Relaxed structures from a DFT study of Ru on Co's site at the basal ⟨a⟩ edge dislocation in Co (P63/mmc)

They can include metastable forms and reference structures, such as a clean host or a free molecule. Learned potentials proposed many of the starting structures, and made any amorphous part.

The defect in the dipole's cell (Co743Ru, net moment 1233.5 μB), relaxed in RPBE with the first 500 atoms held:
744
Lattice="39.1538 0 0 0.0682 24.4975 2.1788 0 0 8.7151" pbc="T T T"
Co 9.427 5.296 0.511
Co 12.111 5.293 0.528
Co 4.012 5.225 0.642
Co 6.728 5.303 0.561
Co 14.832 5.261 0.603
Co 19.924 0.987 0.742
Co 38.115 0.956 0.746
Co 1.569 1.085 0.725
Co 17.309 1.12 0.718
Co 4.181 1.202 0.7
Co 14.694 1.227 0.691
Co 6.795 1.272 0.68
Co 9.428 1.291 0.673
Co 12.07 1.279 0.676
Co 25.227 4.828 0.71
Co 27.77 4.785 0.712
Co 30.311 4.782 0.713
Co 32.853 4.818 0.712
Co 22.678 4.904 0.705
Co 35.397 4.888 0.71
Co 20.113 5.01 0.694
Co 37.952 4.985 0.704
Co 1.378 5.101 0.686
Co 17.511 5.135 0.667
Co 27.724 0.73 0.791
Co 30.327 0.726 0.792
Co 25.126 0.775 0.777
Co 32.924 0.762 0.779
Co 35.516 0.841 0.763
Co 22.529 0.862 0.76
Co 5.88 9.446 0.857
Co 10.704 9.447 0.927
Co 8.297 9.457 0.914
Co 13.114 9.45 0.887
Co 8.098 3.301 1.234
Co 10.758 3.294 1.22
Co 2.815 3.167 1.345
Co 16.056 3.208 1.316
Co 5.452 3.277 1.287
Co 13.414 3.287 1.257
Co 29.032 2.748 1.447
Co 23.881 2.838 1.432
Co 26.457 2.773 1.443
Co 31.605 2.765 1.446
Co 34.178 2.823 1.438
Co 21.295 2.939 1.408
Co 36.756 2.914 1.421
Co 0.197 3.033 1.391
Co 18.688 3.068 1.37
Co 31.555 6.834 1.409
Co 34.058 6.886 1.416
Co 36.555 6.968 1.428
Co 39.034 7.077 1.449
Co 36.426 11.074 1.426
Co 36.335 15.195 1.408
Co 19.091 7.109 1.463
Co 2.326 7.209 1.496
Co 16.668 7.256 1.538
Co 38.873 11.199 1.466
Co 2.159 11.333 1.507
Co 38.774 15.333 1.453
Co 2.073 15.455 1.482
Co 4.541 15.55 1.504
Co 7.018 15.61 1.521
Co 9.498 15.634 1.53
Co 11.977 15.621 1.527
Co 14.454 15.571 1.511
Co 4.726 7.351 1.606
Co 4.603 11.448 1.552
Co 7.053 11.51 1.598
Co 9.497 11.519 1.625
Co 11.937 11.513 1.614
Co 14.385 11.471 1.573
Co 7.105 7.394 1.748
Co 14.284 7.38 1.679
Co 9.499 7.357 1.81
Co 11.901 7.366 1.789
Co 8.084 5.301 2.708
Co 10.768 5.293 2.689
Co 13.466 5.29 2.739
Co 2.685 5.163 2.847
Co 16.184 5.202 2.819
Co 5.364 5.279 2.782
Co 34.017 8.931 2.846
Co 36.408 13.135 2.837
Co 36.248 17.255 2.838
Co 23.828 0.813 2.948
Co 21.228 0.921 2.93
Co 36.815 0.895 2.934
Co 0.264 1.021 2.915
Co 2.875 1.147 2.892
Co 18.617 1.054 2.909
Co 5.487 1.244 2.867
Co 16.001 1.18 2.883
Co 8.109 1.286 2.854
Co 10.75 1.288 2.852
Co 13.384 1.26 2.861
Co 26.499 4.802 2.89
Co 29.041 4.779 2.891
Co 31.582 4.795 2.891
Co 34.124 4.849 2.89
Co 23.953 4.862 2.887
Co 36.673 4.933 2.886
Co 0.084 5.042 2.875
Co 21.398 4.954 2.88
Co 18.818 5.07 2.862
Co 36.488 9.019 2.867
Co 38.945 9.135 2.894
Co 2.234 9.27 2.934
Co 38.848 13.268 2.879
Co 2.138 13.397 2.919
Co 38.682 17.392 2.898
Co 2 17.507 2.923
Co 4.494 17.596 2.936
Co 14.507 17.618 2.94
Co 6.996 17.656 2.944
Co 9.501 17.681 2.947
Co 12.005 17.668 2.946
Co 1.774 21.559 2.94
Co 17.234 21.588 2.938
Co 4.356 21.657 2.92
Co 6.929 21.723 2.91
Co 12.077 21.736 2.91
Co 14.652 21.68 2.919
Co 9.502 21.751 2.907
Co 26.424 0.747 2.964
Co 29.026 0.724 2.973
Co 31.626 0.739 2.966
Co 34.22 0.796 2.95
Co 16.754 9.315 2.956
Co 4.665 9.403 2.997
Co 14.325 9.43 3.032
Co 4.591 13.5 2.958
Co 14.402 13.522 2.971
Co 7.047 13.562 2.987
Co 9.499 13.581 2.998
Co 11.949 13.57 2.994
Co 35.703 21.3 3.024
Co 38.328 21.434 2.974
Co 9.501 9.449 3.107
Co 7.091 9.462 3.068
Co 11.908 9.45 3.091
Co 6.774 3.299 3.437
Co 9.428 3.297 3.399
Co 12.088 3.293 3.412
Co 1.503 3.099 3.549
Co 17.375 3.14 3.523
Co 4.133 3.23 3.496
Co 14.736 3.26 3.465
Co 25.169 2.801 3.617
Co 27.744 2.755 3.625
Co 30.319 2.752 3.626
Co 32.892 2.789 3.622
Co 22.59 2.884 3.6
Co 35.466 2.864 3.609
Co 19.995 3.001 3.57
Co 38.051 2.971 3.586
Co 32.807 6.855 3.591
Co 35.308 6.923 3.6
Co 37.798 7.02 3.615
Co 1.109 7.141 3.646
Co 35.2 11.022 3.585
Co 37.65 11.134 3.625
Co 37.553 15.265 3.612
Co 0.845 15.397 3.647
Co 3.142 19.59 3.646
Co 15.861 19.616 3.647
Co 5.689 19.667 3.643
Co 8.231 19.712 3.642
Co 10.772 19.718 3.642
Co 13.314 19.685 3.644
Co 36.955 23.383 3.635
Co 0.411 23.512 3.613
Co 18.601 23.545 3.607
Co 3.012 23.633 3.595
Co 5.606 23.722 3.579
Co 13.402 23.739 3.573
Co 15.998 23.662 3.589
Co 8.2 23.768 3.565
Co 10.802 23.773 3.561
Co 17.873 7.18 3.671
Co 3.531 7.281 3.721
Co 0.939 11.266 3.665
Co 3.38 11.396 3.708
Co 15.61 11.429 3.727
Co 3.305 15.506 3.672
Co 5.779 15.585 3.692
Co 8.258 15.627 3.706
Co 10.738 15.632 3.709
Co 13.216 15.601 3.699
Co 37.147 19.369 3.677
Co 0.583 19.487 3.654
Co 31.726 23.219 3.678
Co 34.343 23.275 3.661
Co 15.473 7.331 3.782
Co 5.828 11.487 3.755
Co 8.277 11.519 3.794
Co 10.717 11.517 3.803
Co 13.16 11.499 3.775
Co 5.916 7.396 3.861
Co 13.095 7.382 3.925
Co 8.299 7.373 3.97
Co 10.701 7.354 3.988
Co 6.728 5.302 4.919
Co 9.427 5.296 4.868
Co 12.111 5.294 4.886
Co 14.694 1.227 5.049
Co 6.795 1.272 5.037
Co 9.428 1.291 5.031
Co 12.07 1.279 5.034
Co 1.378 5.101 5.043
Co 17.511 5.135 5.024
Co 4.011 5.226 4.999
Co 14.831 5.261 4.96
Co 35.254 8.971 5.035
Co 37.628 13.2 5.037
Co 27.724 0.73 5.149
Co 25.126 0.775 5.135
Co 32.924 0.762 5.137
Co 35.516 0.841 5.121
Co 22.529 0.862 5.118
Co 19.924 0.987 5.099
Co 38.115 0.956 5.104
Co 1.569 1.085 5.083
Co 17.309 1.12 5.075
Co 4.181 1.202 5.058
Co 25.227 4.828 5.067
Co 27.77 4.785 5.07
Co 30.311 4.782 5.07
Co 32.853 4.818 5.07
Co 22.678 4.904 5.063
Co 35.397 4.888 5.068
Co 20.113 5.01 5.052
Co 37.952 4.985 5.061
Co 37.719 9.074 5.058
Co 1.014 9.201 5.09
Co 3.45 9.34 5.14
Co 0.915 13.334 5.078
Co 3.363 13.453 5.117
Co 37.459 17.326 5.054
Co 0.76 17.452 5.092
Co 3.245 17.555 5.109
Co 5.744 17.63 5.119
Co 13.257 17.647 5.123
Co 8.248 17.673 5.125
Co 10.753 17.679 5.126
Co 0.477 21.499 5.134
Co 3.067 21.612 5.108
Co 15.941 21.639 5.106
Co 5.642 21.695 5.093
Co 8.215 21.742 5.087
Co 10.789 21.749 5.087
Co 13.364 21.713 5.092
Co 30.327 0.726 5.15
Co 5.88 9.446 5.214
Co 15.539 9.382 5.171
Co 13.114 9.45 5.245
Co 5.819 13.536 5.153
Co 8.274 13.576 5.174
Co 10.724 13.579 5.176
Co 13.175 13.552 5.164
Co 34.384 21.243 5.232
Co 37.018 21.367 5.176
Co 10.704 9.447 5.285
Co 8.297 9.457 5.272
Co 5.452 3.278 5.645
Co 8.099 3.301 5.591
Co 10.759 3.294 5.577
Co 13.414 3.287 5.615
Co 0.197 3.033 5.748
Co 18.688 3.068 5.727
Co 2.815 3.167 5.703
Co 16.056 3.208 5.674
Co 6.902 23.75 5.75
Co 9.5 23.775 5.739
Co 12.103 23.761 5.744
Co 29.031 2.748 5.805
Co 23.881 2.838 5.789
Co 26.457 2.773 5.801
Co 31.605 2.765 5.803
Co 34.178 2.823 5.795
Co 21.295 2.939 5.766
Co 36.756 2.914 5.778
Co 31.555 6.834 5.767
Co 34.058 6.886 5.774
Co 36.555 6.968 5.786
Co 19.091 7.109 5.82
Co 39.034 7.077 5.806
Co 36.426 11.074 5.784
Co 38.873 11.199 5.823
Co 36.335 15.195 5.766
Co 38.774 15.333 5.81
Co 2.073 15.455 5.839
Co 38.447 19.429 5.842
Co 1.865 19.542 5.828
Co 4.416 19.633 5.823
Co 6.96 19.694 5.821
Co 9.501 19.72 5.82
Co 12.043 19.706 5.822
Co 14.587 19.655 5.824
Co 33.036 23.24 5.85
Co 35.649 23.324 5.827
Co 38.261 23.447 5.803
Co 19.906 23.478 5.797
Co 1.712 23.575 5.783
Co 17.298 23.608 5.777
Co 4.309 23.683 5.766
Co 14.7 23.706 5.76
Co 2.326 7.209 5.854
Co 16.668 7.256 5.895
Co 2.159 11.333 5.865
Co 4.603 11.448 5.91
Co 14.385 11.471 5.93
Co 4.541 15.55 5.861
Co 7.018 15.61 5.879
Co 9.498 15.634 5.888
Co 11.977 15.621 5.884
Co 14.454 15.571 5.869
Co 35.831 19.305 5.878
Co 4.726 7.352 5.964
Co 14.284 7.38 6.036
Co 7.053 11.51 5.956
Co 9.497 11.519 5.982
Co 11.937 11.513 5.972
Co 7.105 7.393 6.106
Co 11.901 7.366 6.147
Co 9.498 7.357 6.167
Co 10.768 5.293 7.047
Co 5.364 5.28 7.14
Co 8.084 5.301 7.065
Co 13.467 5.29 7.097
Co 2.875 1.147 7.249
Co 5.487 1.244 7.225
Co 16.001 1.18 7.24
Co 8.109 1.286 7.211
Co 10.75 1.288 7.21
Co 13.385 1.26 7.218
Co 26.499 4.802 7.247
Co 29.041 4.779 7.249
Co 31.582 4.795 7.249
Co 34.124 4.849 7.248
Co 23.953 4.862 7.244
Co 36.673 4.933 7.244
Co 0.084 5.042 7.233
Co 21.398 4.954 7.237
Co 18.818 5.07 7.22
Co 2.685 5.163 7.205
Co 16.184 5.202 7.176
Co 34.017 8.931 7.204
Co 36.488 9.019 7.225
Co 36.408 13.135 7.194
Co 38.848 13.268 7.237
Co 36.248 17.255 7.195
Co 26.424 0.747 7.322
Co 29.026 0.724 7.33
Co 31.626 0.739 7.323
Co 23.828 0.813 7.305
Co 34.22 0.796 7.308
Co 21.228 0.921 7.288
Co 36.815 0.895 7.292
Co 0.264 1.021 7.273
Co 18.617 1.054 7.266
Co 38.945 9.135 7.252
Co 2.234 9.27 7.291
Co 16.754 9.314 7.314
Co 2.138 13.397 7.276
Co 4.591 13.5 7.315
Co 14.402 13.522 7.328
Co 7.047 13.562 7.345
Co 38.682 17.392 7.256
Co 2 17.507 7.28
Co 4.494 17.596 7.293
Co 14.507 17.618 7.297
Co 6.996 17.656 7.302
Co 9.501 17.681 7.305
Co 12.005 17.668 7.304
Co 38.328 21.434 7.332
Co 1.774 21.558 7.298
Co 17.234 21.588 7.296
Co 4.356 21.658 7.278
Co 6.929 21.723 7.268
Co 12.077 21.736 7.267
Co 14.652 21.68 7.276
Co 9.502 21.751 7.265
Co 4.665 9.403 7.354
Co 14.325 9.43 7.389
Co 7.091 9.461 7.426
Co 11.908 9.45 7.449
Co 9.499 13.581 7.356
Co 11.949 13.57 7.351
Co 35.703 21.3 7.382
Co 9.501 9.449 7.464
Co 6.773 3.299 7.794
Co 9.428 3.296 7.756
Co 12.088 3.293 7.769
Co 14.736 3.26 7.823
Co 19.995 3.001 7.927
Co 38.051 2.971 7.944
Co 1.503 3.099 7.906
Co 17.375 3.14 7.881
Co 4.133 3.23 7.853
Co 32.807 6.855 7.948
Co 35.2 11.022 7.943
Co 5.605 23.722 7.937
Co 13.402 23.739 7.93
Co 15.998 23.662 7.947
Co 8.2 23.768 7.922
Co 10.802 23.773 7.919
Co 25.169 2.801 7.975
Co 27.744 2.755 7.982
Co 30.319 2.752 7.983
Co 32.892 2.789 7.979
Co 22.59 2.884 7.958
Co 35.466 2.864 7.967
Co 35.308 6.923 7.958
Co 37.798 7.02 7.973
Co 1.109 7.141 8.003
Co 17.873 7.18 8.028
Co 37.65 11.134 7.982
Co 0.939 11.266 8.022
Co 37.553 15.265 7.969
Co 0.845 15.397 8.005
Co 3.305 15.506 8.03
Co 5.779 15.585 8.049
Co 37.147 19.368 8.035
Co 0.583 19.487 8.012
Co 3.142 19.59 8.003
Co 15.861 19.616 8.005
Co 5.689 19.667 8
Co 8.231 19.712 7.999
Co 10.772 19.718 8
Co 13.314 19.685 8.001
Co 31.726 23.219 8.035
Co 34.343 23.275 8.018
Co 36.955 23.383 7.993
Co 0.411 23.512 7.971
Co 18.601 23.545 7.965
Co 3.012 23.633 7.953
Co 3.531 7.281 8.078
Co 15.473 7.33 8.139
Co 3.38 11.396 8.066
Co 15.61 11.429 8.085
Co 5.828 11.487 8.112
Co 13.16 11.5 8.132
Co 8.258 15.627 8.063
Co 10.738 15.632 8.067
Co 13.216 15.601 8.056
Co 5.916 7.397 8.218
Co 8.276 11.519 8.152
Co 10.717 11.517 8.16
Co 8.298 7.372 8.327
Co 10.701 7.354 8.346
Co 13.095 7.382 8.282
Co 35.254 8.971 9.392
Co 37.719 9.074 9.416
Co 1.014 9.201 9.448
Co 37.628 13.2 9.395
Co 0.915 13.334 9.435
Co 37.459 17.326 9.411
Co 0.76 17.452 9.449
Co 5.642 21.695 9.45
Co 8.215 21.742 9.444
Co 10.789 21.749 9.444
Co 13.364 21.713 9.449
Co 3.45 9.34 9.498
Co 15.539 9.382 9.529
Co 3.363 13.453 9.475
Co 5.819 13.536 9.511
Co 8.274 13.576 9.531
Co 10.724 13.579 9.534
Co 13.175 13.551 9.521
Co 3.245 17.555 9.466
Co 5.744 17.63 9.477
Co 13.257 17.647 9.48
Co 8.248 17.673 9.482
Co 10.753 17.679 9.484
Co 37.018 21.367 9.533
Co 0.477 21.499 9.492
Co 3.066 21.612 9.465
Co 15.941 21.639 9.463
Co 34.384 21.243 9.589
Co 1.712 23.575 10.14
Co 17.298 23.608 10.134
Co 4.309 23.683 10.124
Co 6.902 23.75 10.108
Co 14.7 23.706 10.117
Co 9.5 23.776 10.097
Co 12.103 23.761 10.102
Co 35.831 19.305 10.236
Co 38.447 19.429 10.2
Co 1.865 19.542 10.185
Co 4.416 19.632 10.18
Co 6.96 19.694 10.178
Co 9.501 19.72 10.178
Co 12.043 19.706 10.179
Co 14.587 19.655 10.181
Co 33.036 23.24 10.207
Co 35.649 23.324 10.184
Co 38.261 23.447 10.16
Co 19.906 23.478 10.154
Co 26.546 6.839 1.409
Co 29.051 6.816 1.407
Co 24.045 6.897 1.417
Co 21.555 6.987 1.431
Co 26.616 10.928 1.361
Co 29.066 10.914 1.357
Co 31.517 10.927 1.363
Co 24.162 10.989 1.388
Co 33.972 10.979 1.388
Co 21.711 11.094 1.433
Co 21.8 15.218 1.407
Co 19.268 11.23 1.477
Co 16.831 11.37 1.524
Co 19.368 15.363 1.456
Co 16.919 15.484 1.488
Co 29.084 17.145 2.539
Co 31.481 17.117 2.579
Co 26.685 17.171 2.574
Co 26.645 12.963 2.741
Co 29.081 12.974 2.728
Co 31.519 12.98 2.745
Co 33.859 17.12 2.708
Co 24.277 17.161 2.701
Co 24.104 8.944 2.848
Co 26.581 8.885 2.831
Co 29.061 8.862 2.823
Co 31.54 8.878 2.83
Co 24.164 13.022 2.787
Co 33.966 13.029 2.789
Co 21.726 13.152 2.838
Co 21.892 17.28 2.837
Co 21.637 9.037 2.87
Co 19.188 9.167 2.904
Co 19.291 13.298 2.884
Co 16.851 13.428 2.93
Co 19.464 17.422 2.899
Co 16.996 17.535 2.926
Co 22.461 21.324 3.027
Co 19.835 21.464 2.974
Co 25.1 21.23 3.085
Co 27.759 21.213 3.13
Co 30.414 21.2 3.129
Co 33.064 21.208 3.083
Co 27.923 15.046 3.423
Co 30.302 15.045 3.432
Co 27.845 10.916 3.54
Co 30.293 10.916 3.537
Co 32.702 15.042 3.48
Ru 25.461 15.068 3.488
Co 27.798 6.823 3.587
Co 30.303 6.82 3.587
Co 22.798 6.939 3.602
Co 25.295 6.865 3.591
Co 20.318 7.045 3.623
Co 32.745 10.948 3.552
Co 22.931 11.034 3.593
Co 25.389 10.961 3.555
Co 20.487 11.159 3.634
Co 22.981 15.146 3.553
Co 35.124 15.126 3.555
Co 20.574 15.293 3.615
Co 21.213 23.41 3.63
Co 18.049 11.302 3.68
Co 18.141 15.427 3.653
Co 15.686 15.532 3.679
Co 34.491 19.245 3.731
Co 23.673 19.268 3.744
Co 21.011 19.397 3.681
Co 18.42 19.518 3.657
Co 26.449 23.231 3.676
Co 29.09 23.211 3.682
Co 23.828 23.298 3.657
Co 26.393 19.231 3.811
Co 29.079 19.203 3.847
Co 31.768 19.196 3.811
Co 27.871 17.123 4.729
Co 30.279 17.136 4.729
Co 32.668 17.1 4.813
Co 25.483 17.187 4.844
Co 27.85 12.988 4.912
Co 30.294 12.976 4.911
Co 32.739 12.998 4.945
Co 25.342 8.909 5.018
Co 27.82 8.869 5.005
Co 30.299 8.867 5.004
Co 32.779 8.9 5.016
Co 22.869 8.986 5.038
Co 25.403 12.986 4.969
Co 22.957 13.1 4.996
Co 35.188 13.075 4.992
Co 20.513 13.225 5.04
Co 23.1 17.19 4.959
Co 35.048 17.182 4.96
Co 20.411 9.1 5.065
Co 17.97 9.24 5.106
Co 18.074 13.367 5.086
Co 15.627 13.48 5.131
Co 20.689 17.354 5.054
Co 18.236 17.482 5.094
Co 15.753 17.58 5.112
Co 18.531 21.53 5.133
Co 23.779 21.27 5.234
Co 21.145 21.394 5.177
Co 26.429 21.217 5.294
Co 29.084 21.202 5.316
Co 31.742 21.197 5.288
Co 29.087 15.049 5.605
Co 31.49 15.038 5.63
Co 26.619 10.93 5.726
Co 29.067 10.919 5.714
Co 31.518 10.928 5.721
Co 33.972 10.979 5.746
Co 26.682 15.047 5.67
Co 24.231 15.1 5.725
Co 33.908 15.072 5.695
Co 26.546 6.839 5.767
Co 29.05 6.816 5.764
Co 24.046 6.897 5.774
Co 21.555 6.988 5.789
Co 24.158 10.988 5.753
Co 21.71 11.099 5.79
Co 19.268 11.231 5.835
Co 21.801 15.216 5.766
Co 19.368 15.363 5.815
Co 16.919 15.484 5.846
Co 19.711 19.459 5.845
Co 17.138 19.57 5.83
Co 22.52 23.35 5.823
Co 25.137 23.257 5.848
Co 16.831 11.37 5.882
Co 22.328 19.327 5.88
Co 27.769 23.217 5.859
Co 30.41 23.209 5.859
Co 27.735 19.201 6.015
Co 30.42 19.2 6.013
Co 33.13 19.203 5.951
Co 25.024 19.255 5.973
Co 29.079 17.144 6.898
Co 31.479 17.117 6.936
Co 26.679 17.122 6.955
Co 26.632 12.989 7.113
Co 29.074 12.979 7.086
Co 31.515 12.981 7.103
Co 33.964 13.029 7.147
Co 33.858 17.12 7.065
Co 24.294 17.155 7.076
Co 24.105 8.942 7.207
Co 26.58 8.884 7.19
Co 29.059 8.864 7.181
Co 31.539 8.879 7.188
Co 21.638 9.039 7.228
Co 24.177 13.044 7.156
Co 21.732 13.157 7.197
Co 19.294 13.298 7.242
Co 21.9 17.278 7.192
Co 19.188 9.167 7.262
Co 16.852 13.428 7.287
Co 19.468 17.421 7.256
Co 16.997 17.535 7.283
Co 19.835 21.464 7.332
Co 33.065 21.208 7.44
Co 22.46 21.325 7.382
Co 25.103 21.234 7.452
Co 27.754 21.205 7.487
Co 30.415 21.2 7.485
Co 27.884 15.05 7.796
Co 30.286 15.046 7.788
Co 32.696 15.042 7.837
Co 25.457 15.056 7.842
Co 27.798 6.823 7.944
Co 30.303 6.82 7.944
Co 25.295 6.863 7.948
Co 27.842 10.921 7.895
Co 30.291 10.918 7.894
Co 32.744 10.948 7.91
Co 22.934 11.038 7.947
Co 25.389 10.961 7.912
Co 35.122 15.126 7.912
Co 23.018 15.15 7.908
Co 22.798 6.939 7.959
Co 20.318 7.045 7.98
Co 20.489 11.161 7.991
Co 18.05 11.303 8.037
Co 20.589 15.292 7.971
Co 18.146 15.427 8.01
Co 15.688 15.532 8.037
Co 21.013 19.396 8.038
Co 18.421 19.517 8.014
Co 26.452 23.231 8.033
Co 29.089 23.209 8.038
Co 23.827 23.297 8.015
Co 21.212 23.411 7.988
Co 34.491 19.244 8.089
Co 23.665 19.274 8.099
Co 26.392 19.207 8.175
Co 29.082 19.206 8.199
Co 31.77 19.196 8.167
Co 27.88 17.146 9.09
Co 30.284 17.137 9.085
Co 25.484 17.108 9.181
Co 32.671 17.101 9.17
Co 25.406 13.014 9.311
Co 27.856 12.98 9.271
Co 30.296 12.976 9.268
Co 32.74 12.997 9.302
Co 35.188 13.075 9.349
Co 23.096 17.206 9.314
Co 35.05 17.182 9.317
Co 25.342 8.908 9.375
Co 27.822 8.867 9.362
Co 30.3 8.866 9.361
Co 32.779 8.9 9.373
Co 22.868 8.985 9.395
Co 20.41 9.1 9.422
Co 22.95 13.092 9.35
Co 20.511 13.226 9.398
Co 18.073 13.366 9.443
Co 20.687 17.354 9.41
Co 17.969 9.24 9.463
Co 15.627 13.48 9.488
Co 18.235 17.482 9.451
Co 15.753 17.58 9.47
Co 21.145 21.393 9.534
Co 18.531 21.529 9.49
Co 26.428 21.212 9.65
Co 31.742 21.198 9.646
Co 23.779 21.266 9.595
Co 29.09 21.209 9.669
Co 31.491 15.038 9.986
Co 24.221 15.091 10.022
Co 26.687 15.057 9.967
Co 29.089 15.051 9.96
Co 33.908 15.071 10.052
Co 22.331 19.331 10.244
Co 19.711 19.459 10.202
Co 17.138 19.57 10.187
Co 27.769 23.216 10.216
Co 30.411 23.211 10.218
Co 22.52 23.348 10.181
Co 25.138 23.257 10.203
Co 25.036 19.226 10.312
Co 33.13 19.204 10.31
Co 27.752 19.22 10.369
Co 30.423 19.202 10.372
